Relaxed structures from a DFT study of Si3H8 adsorbed on Si-terminated CoSi2(111) precovered with 16.1 Si per nm²

They can include metastable forms and reference structures, such as a clean host or a free molecule. Learned potentials proposed many of the starting structures, and made any amorphous part.

A slab (Co36H8Si93), relaxed in rev-vdW-DF2 with the first 54 atoms held:
137
Lattice="11.3475 0 0 -5.6737 9.8272 0 0 0 32.5" pbc="T T F"
Si 0 2.184 6
Si 3.783 2.184 6
Si 7.565 2.184 6
Si -1.891 5.46 6
Si 1.891 5.46 6
Si 5.674 5.46 6
Si -3.782 8.735 6
Si 0 8.735 6
Si 3.783 8.735 6
Co 1.891 1.092 6.772
Co 5.674 1.092 6.772
Co 9.456 1.092 6.772
Co 0 4.368 6.772
Co 3.783 4.368 6.772
Co 7.565 4.368 6.772
Co -1.891 7.643 6.772
Co 1.891 7.643 6.772
Co 5.674 7.643 6.772
Si 0 0 7.544
Si 3.783 0 7.544
Si 7.565 0 7.544
Si -1.891 3.276 7.544
Si 1.891 3.276 7.544
Si 5.674 3.276 7.544
Si -3.783 6.552 7.544
Si 0 6.552 7.544
Si 3.783 6.552 7.544
Si 1.891 1.092 9.088
Si 5.674 1.092 9.088
Si 9.456 1.092 9.088
Si 0 4.368 9.088
Si 3.783 4.368 9.088
Si 7.565 4.368 9.088
Si -1.891 7.643 9.088
Si 1.891 7.643 9.088
Si 5.674 7.643 9.088
Co 0 0 9.861
Co 3.783 0 9.861
Co 7.565 0 9.861
Co -1.891 3.276 9.861
Co 1.891 3.276 9.861
Co 5.674 3.276 9.861
Co -3.783 6.552 9.861
Co 0 6.552 9.861
Co 3.783 6.552 9.861
Si 0 2.184 10.633
Si 3.783 2.184 10.633
Si 7.565 2.184 10.633
Si -1.891 5.46 10.633
Si 1.891 5.46 10.633
Si 5.674 5.46 10.633
Si -3.782 8.735 10.633
Si 0 8.735 10.633
Si 3.783 8.735 10.633
Si -1.857 3.256 12.182
Si 1.926 3.255 12.184
Si 5.709 3.256 12.182
Si -3.748 6.531 12.182
Si 0.034 6.531 12.183
Si 3.818 6.531 12.183
Si -5.638 9.807 12.184
Si -1.857 9.807 12.184
Si 1.926 9.808 12.183
Co 0.029 2.167 12.948
Co 3.811 2.167 12.948
Co 1.92 5.442 12.946
Co -3.753 8.719 12.948
Co 0.029 8.719 12.945
Co 3.812 8.719 12.946
Co 7.594 2.167 12.951
Co -1.862 5.443 12.951
Co 5.703 5.443 12.951
Si 1.914 1.079 13.711
Si 5.696 1.079 13.709
Si 9.479 1.079 13.71
Si 0.022 4.354 13.71
Si 3.805 4.355 13.709
Si 7.588 4.355 13.711
Si -1.869 7.63 13.709
Si 1.914 7.63 13.706
Si 5.696 7.631 13.709
Si 0.029 2.167 15.25
Si 1.92 5.443 15.247
Si 0.029 8.719 15.246
Si 3.811 8.719 15.247
Si 3.811 2.167 15.251
Si 7.594 2.166 15.253
Si -1.861 5.443 15.253
Si 5.703 5.443 15.254
Si -3.753 8.719 15.251
Co 1.918 7.628 16.044
Co 1.918 1.077 16.053
Co 5.7 1.073 16.051
Co 9.484 1.074 16.051
Co 0.029 4.352 16.051
Co 3.806 4.353 16.051
Co 7.594 4.351 16.054
Co -1.862 7.63 16.051
Co 5.699 7.63 16.051
Si -1.865 3.26 16.775
Si 1.914 3.261 16.779
Si 5.696 3.261 16.769
Si -3.758 6.54 16.769
Si 0.025 6.538 16.774
Si 3.804 6.539 16.773
Si -5.649 9.815 16.779
Si -1.869 9.814 16.78
Si 1.915 9.812 16.774
Si 1.92 1.076 18.378
Si 5.701 1.066 18.375
Si 9.485 1.07 18.375
Si 7.597 4.349 18.378
Si 0.033 4.354 18.375
Si 3.801 4.356 18.374
Si -1.855 7.633 18.375
Si 1.918 7.628 18.366
Si 5.693 7.633 18.374
Si -1.857 3.256 19.399
Si 1.918 3.259 19.42
Si 5.693 3.257 19.378
Si -3.756 6.545 19.378
Si 0.033 6.538 19.411
Si 3.802 6.54 19.409
Si -5.646 9.813 19.42
Si -1.865 9.812 19.423
Si 1.919 9.806 19.411
H 5.608 5.499 21.728
H 7.638 2.254 21.86
H -1.915 5.365 21.863
H 5.339 1.997 22.608
H -2.843 7.483 22.612
Si 6.637 2.686 22.886
Si 6.422 5.028 22.895
Si -2.79 6.015 22.888
H 5.702 5.442 24.141
H 7.135 2.251 24.228
H -2.165 5.8 24.23

A slab (Co36H8Si93), relaxed in rev-vdW-DF2 with the first 54 atoms held:
137
Lattice="11.3475 0 0 -5.6737 9.8272 0 0 0 32.5" pbc="T T F"
Si 0 2.184 6
Si 3.783 2.184 6
Si 7.565 2.184 6
Si -1.891 5.46 6
Si 1.891 5.46 6
Si 5.674 5.46 6
Si -3.782 8.735 6
Si 0 8.735 6
Si 3.783 8.735 6
Co 1.891 1.092 6.772
Co 5.674 1.092 6.772
Co 9.456 1.092 6.772
Co 0 4.368 6.772
Co 3.783 4.368 6.772
Co 7.565 4.368 6.772
Co -1.891 7.643 6.772
Co 1.891 7.643 6.772
Co 5.674 7.643 6.772
Si 0 0 7.544
Si 3.783 0 7.544
Si 7.565 0 7.544
Si -1.891 3.276 7.544
Si 1.891 3.276 7.544
Si 5.674 3.276 7.544
Si -3.783 6.552 7.544
Si 0 6.552 7.544
Si 3.783 6.552 7.544
Si 1.891 1.092 9.088
Si 5.674 1.092 9.088
Si 9.456 1.092 9.088
Si 0 4.368 9.088
Si 3.783 4.368 9.088
Si 7.565 4.368 9.088
Si -1.891 7.643 9.088
Si 1.891 7.643 9.088
Si 5.674 7.643 9.088
Co 0 0 9.861
Co 3.783 0 9.861
Co 7.565 0 9.861
Co -1.891 3.276 9.861
Co 1.891 3.276 9.861
Co 5.674 3.276 9.861
Co -3.783 6.552 9.861
Co 0 6.552 9.861
Co 3.783 6.552 9.861
Si 0 2.184 10.633
Si 3.783 2.184 10.633
Si 7.565 2.184 10.633
Si -1.891 5.46 10.633
Si 1.891 5.46 10.633
Si 5.674 5.46 10.633
Si -3.782 8.735 10.633
Si 0 8.735 10.633
Si 3.783 8.735 10.633
Si -1.856 3.255 12.182
Si 1.925 3.255 12.182
Si 5.709 3.255 12.184
Si -3.747 6.532 12.184
Si 0.035 6.531 12.184
Si 3.817 6.532 12.184
Si -5.639 9.808 12.182
Si -1.857 9.807 12.184
Si 1.926 9.807 12.184
Co 3.811 2.167 12.949
Co 7.594 2.167 12.949
Co -1.862 5.443 12.948
Co 1.921 5.443 12.948
Co 5.703 5.443 12.945
Co -3.753 8.719 12.948
Co 0.029 8.719 12.947
Co 3.812 8.719 12.948
Co 0.029 2.167 12.952
Si 1.913 1.079 13.711
Si 5.696 1.079 13.71
Si 9.479 1.079 13.711
Si 0.023 4.355 13.709
Si 3.805 4.354 13.709
Si 7.587 4.354 13.709
Si -1.869 7.631 13.71
Si 1.914 7.63 13.71
Si 5.696 7.63 13.709
Si -1.863 5.444 15.25
Si 1.922 5.444 15.249
Si 5.703 5.443 15.247
Si -3.754 8.718 15.25
Si 0.029 8.719 15.249
Si 3.812 8.718 15.25
Si 0.029 2.167 15.254
Si 3.812 2.167 15.251
Si 7.594 2.167 15.251
Co 0.027 4.355 16.049
Co 3.812 4.353 16.049
Co 7.589 4.353 16.049
Co 5.701 7.625 16.05
Co 1.919 1.074 16.053
Co 5.7 1.076 16.051
Co 9.482 1.074 16.053
Co -1.864 7.628 16.051
Co 1.918 7.628 16.05
Si -1.868 3.262 16.769
Si 1.916 3.262 16.77
Si 5.697 3.261 16.777
Si -3.758 6.538 16.777
Si 0.024 6.54 16.777
Si 3.806 6.538 16.777
Si -5.65 9.811 16.777
Si -1.866 9.812 16.778
Si 1.913 9.812 16.778
Si 1.922 1.072 18.376
Si 5.702 1.079 18.375
Si 9.483 1.072 18.375
Si 0.029 4.36 18.37
Si 3.82 4.356 18.373
Si 7.585 4.357 18.374
Si -1.865 7.626 18.375
Si 1.922 7.626 18.375
Si 5.702 7.623 18.375
Si -1.866 3.266 19.38
Si 1.922 3.265 19.382
Si 5.702 3.26 19.421
Si -3.755 6.537 19.419
Si 0.028 6.541 19.413
Si 3.811 6.537 19.419
Si -5.646 9.808 19.403
Si -1.86 9.81 19.413
Si 1.916 9.81 19.412
H 0.023 4.449 21.718
H 1.833 1.074 21.803
H 9.536 1.081 21.799
H 3.183 2.921 22.63
H 8.193 2.944 22.6
Si 9.433 2.146 22.847
Si 1.934 2.131 22.859
Si 0.015 3.489 22.87
H 0.014 4.304 24.127
H 2.036 1.444 24.184
H 9.311 1.469 24.176

A slab (Co36H8Si93), relaxed in rev-vdW-DF2 with the first 54 atoms held:
137
Lattice="11.3475 0 0 -5.6737 9.8272 0 0 0 32.5" pbc="T T F"
Si 0 2.184 6
Si 3.783 2.184 6
Si 7.565 2.184 6
Si -1.891 5.46 6
Si 1.891 5.46 6
Si 5.674 5.46 6
Si -3.782 8.735 6
Si 0 8.735 6
Si 3.783 8.735 6
Co 1.891 1.092 6.772
Co 5.674 1.092 6.772
Co 9.456 1.092 6.772
Co 0 4.368 6.772
Co 3.783 4.368 6.772
Co 7.565 4.368 6.772
Co -1.891 7.643 6.772
Co 1.891 7.643 6.772
Co 5.674 7.643 6.772
Si 0 0 7.544
Si 3.783 0 7.544
Si 7.565 0 7.544
Si -1.891 3.276 7.544
Si 1.891 3.276 7.544
Si 5.674 3.276 7.544
Si -3.783 6.552 7.544
Si 0 6.552 7.544
Si 3.783 6.552 7.544
Si 1.891 1.092 9.088
Si 5.674 1.092 9.088
Si 9.456 1.092 9.088
Si 0 4.368 9.088
Si 3.783 4.368 9.088
Si 7.565 4.368 9.088
Si -1.891 7.643 9.088
Si 1.891 7.643 9.088
Si 5.674 7.643 9.088
Co 0 0 9.861
Co 3.783 0 9.861
Co 7.565 0 9.861
Co -1.891 3.276 9.861
Co 1.891 3.276 9.861
Co 5.674 3.276 9.861
Co -3.783 6.552 9.861
Co 0 6.552 9.861
Co 3.783 6.552 9.861
Si 0 2.184 10.633
Si 3.783 2.184 10.633
Si 7.565 2.184 10.633
Si -1.891 5.46 10.633
Si 1.891 5.46 10.633
Si 5.674 5.46 10.633
Si -3.782 8.735 10.633
Si 0 8.735 10.633
Si 3.783 8.735 10.633
Si -1.857 3.256 12.184
Si 1.926 3.257 12.183
Si 5.709 3.256 12.184
Si -3.747 6.531 12.184
Si 0.035 6.532 12.182
Si 3.816 6.532 12.182
Si -5.64 9.806 12.183
Si -1.855 9.806 12.183
Si 1.926 9.806 12.182
Co 0.029 2.167 12.945
Co 3.812 2.168 12.946
Co 7.594 2.167 12.948
Co -1.862 5.442 12.948
Co 5.703 5.443 12.948
Co -3.753 8.718 12.946
Co 1.92 5.443 12.951
Co 0.029 8.718 12.951
Co 3.811 8.718 12.951
Si 1.914 1.079 13.706
Si 5.696 1.079 13.709
Si 9.479 1.079 13.71
Si 0.022 4.355 13.71
Si 3.805 4.355 13.71
Si 7.587 4.355 13.711
Si -1.869 7.63 13.709
Si 1.914 7.63 13.711
Si 5.696 7.63 13.71
Si 0.029 2.167 15.246
Si 3.811 2.168 15.247
Si 5.703 5.443 15.25
Si -3.754 8.719 15.247
Si 7.594 2.168 15.25
Si -1.863 5.443 15.25
Si 1.92 5.442 15.253
Si 0.029 8.719 15.254
Si 3.812 8.719 15.253
Co 1.918 1.077 16.044
Co 5.699 1.079 16.051
Co 9.486 1.079 16.051
Co 0.026 4.349 16.051
Co 3.81 4.35 16.051
Co 7.592 4.352 16.053
Co -1.867 7.628 16.051
Co 1.92 7.627 16.054
Co 5.703 7.628 16.051
Si -1.869 3.263 16.78
Si 1.915 3.261 16.775
Si 5.698 3.263 16.779
Si -3.759 6.537 16.779
Si 0.022 6.536 16.769
Si 3.809 6.536 16.775
Si -5.649 9.814 16.774
Si -1.869 9.815 16.773
Si 1.915 9.816 16.769
Si 1.918 1.077 18.366
Si 5.693 1.082 18.374
Si 9.492 1.081 18.375
Si 0.027 4.342 18.375
Si 3.811 4.346 18.375
Si 7.593 4.351 18.378
Si -1.873 7.632 18.374
Si 1.923 7.625 18.378
Si 5.707 7.629 18.375
Si -1.865 3.261 19.423
Si 1.919 3.254 19.411
Si 5.702 3.261 19.421
Si -3.756 6.535 19.421
Si 0.019 6.532 19.378
Si 3.817 6.532 19.399
Si -5.641 9.814 19.411
Si -1.871 9.816 19.409
Si 1.917 9.82 19.378
H -0.07 8.778 21.727
H 1.965 5.535 21.865
H 3.759 8.649 21.867
H 8.497 0.941 22.603
H -0.334 5.277 22.614
Si 0.964 5.968 22.89
Si 0.746 8.31 22.894
Si 2.879 9.301 22.887
H 0.026 8.725 24.14
H 1.463 5.537 24.233
H 3.501 9.094 24.232

A slab (Co36H8Si93), relaxed in rev-vdW-DF2 with the first 54 atoms held:
137
Lattice="11.3475 0 0 -5.6737 9.8272 0 0 0 32.5" pbc="T T F"
Si 0 2.184 6
Si 3.783 2.184 6
Si 7.565 2.184 6
Si -1.891 5.46 6
Si 1.891 5.46 6
Si 5.674 5.46 6
Si -3.782 8.735 6
Si 0 8.735 6
Si 3.783 8.735 6
Co 1.891 1.092 6.772
Co 5.674 1.092 6.772
Co 9.456 1.092 6.772
Co 0 4.368 6.772
Co 3.783 4.368 6.772
Co 7.565 4.368 6.772
Co -1.891 7.643 6.772
Co 1.891 7.643 6.772
Co 5.674 7.643 6.772
Si 0 0 7.544
Si 3.783 0 7.544
Si 7.565 0 7.544
Si -1.891 3.276 7.544
Si 1.891 3.276 7.544
Si 5.674 3.276 7.544
Si -3.783 6.552 7.544
Si 0 6.552 7.544
Si 3.783 6.552 7.544
Si 1.891 1.092 9.088
Si 5.674 1.092 9.088
Si 9.456 1.092 9.088
Si 0 4.368 9.088
Si 3.783 4.368 9.088
Si 7.565 4.368 9.088
Si -1.891 7.643 9.088
Si 1.891 7.643 9.088
Si 5.674 7.643 9.088
Co 0 0 9.861
Co 3.783 0 9.861
Co 7.565 0 9.861
Co -1.891 3.276 9.861
Co 1.891 3.276 9.861
Co 5.674 3.276 9.861
Co -3.783 6.552 9.861
Co 0 6.552 9.861
Co 3.783 6.552 9.861
Si 0 2.184 10.633
Si 3.783 2.184 10.633
Si 7.565 2.184 10.633
Si -1.891 5.46 10.633
Si 1.891 5.46 10.633
Si 5.674 5.46 10.633
Si -3.782 8.735 10.633
Si 0 8.735 10.633
Si 3.783 8.735 10.633
Si -1.856 3.256 12.183
Si 1.926 3.256 12.183
Si 5.709 3.255 12.184
Si -3.747 6.531 12.184
Si 0.035 6.531 12.182
Si 3.817 6.531 12.183
Si -5.639 9.807 12.184
Si -1.855 9.806 12.183
Si 1.926 9.806 12.183
Co 0.029 2.167 12.947
Co 3.812 2.167 12.947
Co 7.595 2.167 12.947
Co -1.862 5.442 12.949
Co 5.704 5.442 12.947
Co -3.753 8.717 12.947
Co 3.812 8.718 12.948
Co 1.921 5.443 12.951
Co 0.03 8.718 12.951
Si 1.914 1.079 13.706
Si 5.697 1.079 13.709
Si 9.479 1.079 13.71
Si 0.023 4.354 13.71
Si 3.805 4.355 13.709
Si 7.588 4.354 13.71
Si -1.868 7.63 13.71
Si 1.914 7.63 13.712
Si 5.697 7.63 13.71
Si 0.029 2.167 15.249
Si 3.812 2.167 15.249
Si 7.595 2.168 15.249
Si 5.704 5.443 15.249
Si -3.753 8.717 15.249
Si -1.862 5.442 15.251
Si 1.921 5.443 15.253
Si 0.03 8.719 15.253
Si 3.813 8.719 15.25
Co 1.917 1.074 16.045
Co 5.702 1.078 16.049
Co 3.813 4.352 16.049
Co 9.484 1.077 16.051
Co 0.026 4.35 16.052
Co 7.592 4.351 16.052
Co -1.865 7.627 16.052
Co 1.921 7.629 16.055
Co 5.702 7.627 16.051
Si -1.868 3.261 16.779
Si 1.917 3.261 16.772
Si 5.699 3.262 16.777
Si -3.759 6.536 16.779
Si 0.025 6.537 16.772
Si 3.808 6.537 16.777
Si -5.65 9.812 16.775
Si -1.867 9.815 16.772
Si 1.916 9.815 16.777
Si 1.915 1.071 18.368
Si 5.704 1.079 18.373
Si 9.488 1.075 18.376
Si 0.028 4.344 18.375
Si 3.816 4.35 18.373
Si 7.594 4.351 18.376
Si -1.869 7.628 18.375
Si 1.926 7.628 18.377
Si 5.704 7.628 18.376
Si -1.865 3.258 19.416
Si 1.924 3.254 19.393
Si 5.703 3.259 19.418
Si -3.756 6.534 19.416
Si 0.026 6.534 19.384
Si 3.815 6.532 19.411
Si -5.646 9.81 19.418
Si -1.865 9.817 19.395
Si 1.92 9.815 19.409
H 1.94 7.662 21.675
H 0.015 4.379 21.928
H -1.862 7.601 21.938
H 2.321 4.218 22.677
H -0.865 9.679 22.712
Si 1.001 4.868 22.942
Si 1.177 7.209 22.884
Si -0.948 8.206 22.958
H 1.954 7.656 24.086
H 0.522 4.453 24.296
H -1.543 7.978 24.311

A slab (Co36H8Si93), relaxed in rev-vdW-DF2 with the first 54 atoms held:
137
Lattice="11.3475 0 0 -5.6737 9.8272 0 0 0 32.5" pbc="T T F"
Si 0 2.184 6
Si 3.783 2.184 6
Si 7.565 2.184 6
Si -1.891 5.46 6
Si 1.891 5.46 6
Si 5.674 5.46 6
Si -3.782 8.735 6
Si 0 8.735 6
Si 3.783 8.735 6
Co 1.891 1.092 6.772
Co 5.674 1.092 6.772
Co 9.456 1.092 6.772
Co 0 4.368 6.772
Co 3.783 4.368 6.772
Co 7.565 4.368 6.772
Co -1.891 7.643 6.772
Co 1.891 7.643 6.772
Co 5.674 7.643 6.772
Si 0 0 7.544
Si 3.783 0 7.544
Si 7.565 0 7.544
Si -1.891 3.276 7.544
Si 1.891 3.276 7.544
Si 5.674 3.276 7.544
Si -3.783 6.552 7.544
Si 0 6.552 7.544
Si 3.783 6.552 7.544
Si 1.891 1.092 9.088
Si 5.674 1.092 9.088
Si 9.456 1.092 9.088
Si 0 4.368 9.088
Si 3.783 4.368 9.088
Si 7.565 4.368 9.088
Si -1.891 7.643 9.088
Si 1.891 7.643 9.088
Si 5.674 7.643 9.088
Co 0 0 9.861
Co 3.783 0 9.861
Co 7.565 0 9.861
Co -1.891 3.276 9.861
Co 1.891 3.276 9.861
Co 5.674 3.276 9.861
Co -3.783 6.552 9.861
Co 0 6.552 9.861
Co 3.783 6.552 9.861
Si 0 2.184 10.633
Si 3.783 2.184 10.633
Si 7.565 2.184 10.633
Si -1.891 5.46 10.633
Si 1.891 5.46 10.633
Si 5.674 5.46 10.633
Si -3.782 8.735 10.633
Si 0 8.735 10.633
Si 3.783 8.735 10.633
Si -1.856 3.257 12.183
Si 1.926 3.256 12.184
Si 5.709 3.256 12.184
Si -3.747 6.531 12.183
Si 0.034 6.532 12.182
Si 3.817 6.531 12.184
Si -5.639 9.807 12.184
Si -1.856 9.806 12.183
Si 1.925 9.806 12.183
Co 0.03 2.167 12.947
Co 3.812 2.167 12.947
Co 7.594 2.167 12.947
Co 1.92 5.443 12.949
Co 5.703 5.443 12.947
Co -3.753 8.718 12.948
Co 3.811 8.718 12.947
Co -1.862 5.443 12.951
Co 0.029 8.718 12.951
Si 1.914 1.079 13.71
Si 5.696 1.079 13.709
Si 9.479 1.079 13.707
Si 0.022 4.355 13.71
Si 3.805 4.355 13.71
Si 7.587 4.355 13.709
Si -1.869 7.63 13.712
Si 1.913 7.63 13.71
Si 5.696 7.63 13.71
Si 0.03 2.167 15.249
Si 3.811 2.168 15.249
Si 7.594 2.167 15.249
Si 5.702 5.443 15.249
Si 3.812 8.718 15.249
Si -1.863 5.443 15.253
Si 1.921 5.443 15.251
Si -3.754 8.719 15.25
Si 0.029 8.719 15.253
Co 5.699 1.079 16.049
Co 9.486 1.075 16.045
Co 7.589 4.352 16.049
Co 1.918 1.077 16.051
Co 0.028 4.351 16.052
Co 3.81 4.352 16.052
Co -1.867 7.629 16.055
Co 1.92 7.628 16.052
Co 5.7 7.628 16.051
Si -1.869 3.261 16.772
Si 1.916 3.262 16.779
Si 5.697 3.262 16.777
Si -3.76 6.537 16.778
Si 0.024 6.538 16.772
Si 3.807 6.537 16.779
Si -5.649 9.813 16.776
Si -1.867 9.815 16.778
Si 1.915 9.815 16.772
Si 1.918 1.076 18.376
Si 5.701 1.079 18.373
Si 9.492 1.072 18.369
Si 0.031 4.344 18.375
Si 3.812 4.351 18.376
Si 7.59 4.35 18.373
Si -1.867 7.63 18.377
Si 1.927 7.628 18.375
Si 5.701 7.629 18.376
Si -1.867 3.254 19.395
Si 1.922 3.258 19.416
Si 5.701 3.26 19.418
Si -3.758 6.533 19.41
Si 0.031 6.534 19.384
Si 3.813 6.534 19.416
Si -5.645 9.811 19.418
Si -1.863 9.816 19.411
Si 1.922 9.817 19.394
H -1.916 7.645 21.662
H 0.033 4.379 21.934
H 1.892 7.618 21.938
H -2.266 4.205 22.704
H 0.873 9.694 22.684
Si -1.148 7.209 22.874
Si 0.967 8.225 22.947
Si -0.95 4.87 22.951
H -1.93 7.657 24.073
H -0.457 4.473 24.305
H 1.557 8.016 24.305
